Relaxed surfaces of Sn5Te2As2 (P-3m1)

Miller indices refer to the conventional cell with roughly a = 4.2 Å, c = 15.9 Å. A slab's termination, or an adsorbate's site, needn't be the most stable one. Unless it was free, the lattice is the bulk crystal's, which may come from another functional.

A (01-12) slab (8 As, 20 Sn and 8 Te atoms), relaxed in r2SCAN+rVV10:
36
Lattice="4.275 0 0 0 17.4896 0 0 0 27.4637" pbc="T T F"
Sn 0 9.019 7.701
As 2.137 10.754 7.839
Sn 0 12.931 8.133
Te 2.137 15.098 8.129
Sn 0 0.046 8.589
Te 2.137 2.265 8.826
Sn 0 4.597 9.616
As 2.137 6.552 9.969
Sn 2.137 10.751 10.529
Sn 0 8.257 10.599
As 0 12.546 10.946
Sn 2.137 14.62 11.078
Te 0 16.896 11.458
Sn 2.137 1.64 11.745
Te 0 3.818 12.469
Sn 2.137 6.061 12.703
As 0 8.072 13.333
Sn 2.137 9.857 13.676
Sn 0 12.335 13.788
As 2.137 14.12 14.13
Sn 0 16.131 14.761
Te 2.137 0.884 14.995
Sn 0 3.062 15.718
Te 2.137 5.296 16.005
Sn 0 7.572 16.386
As 2.137 9.646 16.518
Sn 0 11.441 16.935
Sn 2.137 13.935 16.865
As 0 15.639 17.495
Sn 2.137 0.105 17.848
Te 0 2.437 18.638
Sn 2.137 4.656 18.874
Te 0 7.093 19.335
Sn 2.137 9.26 19.33
As 0 11.437 19.624
Sn 2.137 13.173 19.763

A (01-13) slab (8 As, 20 Sn and 8 Te atoms), relaxed in r2SCAN+rVV10 with the first 18 atoms held:
36
Lattice="4.275 0 0 -2.1375 19.3499 0 0 0 23.7273" pbc="T T F"
Sn 2.137 6.676 10.172
As 0 8.738 10.234
Sn 2.137 2.125 10.348
Te 0 4.399 10.261
Sn 0 13.01 10.253
Sn 2.137 10.59 10.443
Te 2.137 19.201 10.435
As 2.137 14.862 10.462
Sn 0 16.924 10.524
Sn 0 8.802 13.203
Te 2.137 6.524 13.293
As 2.137 10.863 13.265
Sn 2.137 15.135 13.285
Sn 0 4.25 13.379
Te 2.137 1.976 13.466
Sn 0 12.715 13.474
As 0 16.987 13.494
Sn 2.137 19.049 13.556
Te 2.136 2.219 7.248
Sn 0 4.694 7.294
Sn -0.002 0.101 7.45
As 2.138 6.626 7.354
Te 0.003 17.004 7.45
Sn 0.002 8.486 7.454
Sn 2.137 11.053 7.536
As 0.001 12.763 7.531
Sn 2.137 14.938 7.626
Sn 2.138 10.787 16.102
As -0.001 12.962 16.197
Sn 2.138 14.673 16.192
Sn 2.14 6.274 16.277
Te -0.003 8.721 16.278
Sn -0.002 17.239 16.273
Sn 2.137 1.681 16.434
As 2.137 19.099 16.373
Te 0.001 4.156 16.479

A (01-11) slab (12 As, 30 Sn and 12 Te atoms), relaxed in r2SCAN+rVV10:
54
Lattice="8.55 0 0 -2.1375 16.2717 0 0 0 25.0955" pbc="T T F"
Sn -0.013 0.242 7.091
Te 2.157 2.117 7.727
Te 6.399 2.123 7.755
Sn -0.008 9.125 7.934
Sn 4.287 9.119 7.957
As 2.137 10.775 8.489
As 6.417 10.772 8.498
Sn 0.009 4.029 8.783
Sn 4.243 4.281 8.986
Sn 0.056 12.837 9.132
Sn 4.227 12.814 9.122
Te 2.146 14.965 9.639
As 6.407 6.106 9.702
Te 6.413 15.019 9.662
As 2.141 6.084 9.755
Sn 2.197 0.844 10.423
Sn 6.365 0.857 10.466
Sn 0.009 7.628 10.554
Sn 4.262 7.613 10.561
Sn 2.116 10.167 11.121
Sn 6.432 10.165 11.118
Te 0.006 2.868 11.525
Te 4.273 2.883 11.566
As -0.002 11.88 11.802
As 4.276 11.863 11.797
Sn 6.457 5.045 12.251
Sn 2.101 5.03 12.383
Sn 2.174 13.769 12.713
Sn 6.368 13.754 12.845
As -0.001 6.936 13.299
As 4.277 6.919 13.293
Te 0.002 15.916 13.529
Te 4.269 15.931 13.571
Sn 2.159 8.632 13.975
Sn 6.393 8.633 13.977
Sn 0.013 11.186 14.534
Sn 4.266 11.171 14.541
Sn 0.048 1.67 14.629
Sn 4.215 1.683 14.672
As 2.134 12.715 15.34
Te 6.412 3.78 15.434
As 6.418 12.693 15.393
Te 2.129 3.834 15.456
Sn 0.048 5.985 15.974
Sn 4.219 5.962 15.963
Sn 0.032 14.518 16.11
Sn 4.266 14.77 16.312
As 2.138 8.024 16.606
As 6.408 8.026 16.597
Sn -0.012 9.68 17.138
Sn 4.283 9.674 17.161
Te 0.014 0.404 17.341
Te 4.256 0.41 17.368
Sn 6.425 2.285 18.004

A (0001) slab (2 As, 5 Sn and 2 Te atoms), relaxed in r2SCAN+rVV10:
9
Lattice="4.275 0 0 -2.1375 3.7023 0 0 0 28.0337" pbc="T T F"
Sn 2.137 1.234 7.112
As 0 0 8.512
Sn 0 2.468 10.198
Te 2.137 1.234 12.107
Sn 0 0 14.017
Te 0 2.468 15.926
Sn 2.137 1.234 17.835
As 0 0 19.521
Sn 0 2.468 20.922
